Relaxed surfaces of CsHf2N3 (P-3m1)

Miller indices refer to the conventional cell with roughly a = 3.3 Å, c = 9.7 Å. A slab's termination, or an adsorbate's site, needn't be the most stable one. Unless it was free, the lattice is the bulk crystal's, which may come from another functional.

A (0001) slab (4 Cs, 8 Hf and 12 N atoms), relaxed in r2SCAN with the first 14 atoms held:
24
Lattice="3.3048 0 0 0 5.7241 0 0 0 35.7462" pbc="T T F"
N 0 0 13.032
N 1.652 2.862 13.032
Hf 0 1.908 14.444
Hf 1.652 4.77 14.444
N 1.652 0.954 15.384
N 0 3.816 15.384
Cs 0 0 17.873
Cs 1.652 2.862 17.873
N 0 1.908 20.363
N 1.652 4.77 20.363
Hf 1.652 0.954 21.302
Hf 0 3.816 21.302
N 0 0 22.715
N 1.652 2.862 22.715
Cs 0 0.12 8.482
N 0 1.883 10.711
N 1.652 4.797 10.662
Hf 0 3.801 11.569
Hf 1.652 0.97 11.664
Hf 0 1.892 24.082
Hf 1.652 4.785 24.177
N 1.652 0.979 25.035
N 0 3.789 25.084
Cs 1.652 2.742 27.264

A (01-13) slab (10 Cs, 20 Hf and 30 N atoms), relaxed in r2SCAN with the first 18 atoms held:
60
Lattice="6.6096 0 0 -1.6524 12.9416 0 0 0 27.0872" pbc="T T F"
Hf 0 7.629 11.626
Hf 3.305 7.629 11.626
Cs 0 3.798 12.473
Cs 3.305 3.798 12.473
Hf 1.652 12.908 13.32
Hf 4.957 12.908 13.32
N 1.652 1.302 13.411
N 4.957 1.302 13.411
N 0 11.218 13.544
N 3.305 11.218 13.544
N 0 8.192 13.676
N 3.305 8.192 13.676
Hf 1.652 9.528 13.767
Hf 4.957 9.528 13.767
Cs 1.652 5.697 14.614
Cs 4.957 5.697 14.614
Hf 1.652 1.865 15.461
Hf 4.957 1.865 15.461
Cs 1.668 3.033 7.603
Cs -1.538 12.356 7.788
N 0.023 4.658 9.239
N 3.281 4.654 9.249
N -0.021 10.498 9.166
N 3.344 10.504 9.16
Hf 1.659 9.213 9.314
N 0.018 7.63 9.368
N 3.295 7.629 9.369
Hf 4.96 9.124 9.354
Hf 4.957 5.814 9.499
Hf 1.651 5.89 9.552
Cs 4.745 1.752 9.903
Hf 3.307 11.132 11.184
Hf 0.008 11.179 11.166
N 1.67 12.395 11.302
N 4.946 12.405 11.274
N 1.659 9.379 11.374
N 4.956 9.351 11.393
N 4.957 6.307 11.522
N 1.654 6.319 11.559
N -0.001 3.176 15.528
N 3.305 3.187 15.565
N -0.006 0.115 15.713
N 3.306 0.144 15.694
N 1.664 10.031 15.814
N 4.94 10.041 15.785
Hf -0.008 11.257 15.922
Hf 3.303 11.303 15.904
Cs 3.517 7.742 17.184
Hf 0.002 3.604 17.535
Hf 3.305 3.68 17.588
Hf 3.302 0.371 17.733
N 1.635 1.864 17.719
N 4.967 1.865 17.719
Hf -0.006 0.281 17.773
N 1.629 4.836 17.848
N 4.981 4.841 17.838
N 0.021 11.938 17.921
N 3.266 11.932 17.927
Cs 1.538 10.08 19.299
Cs -0.016 6.461 19.484
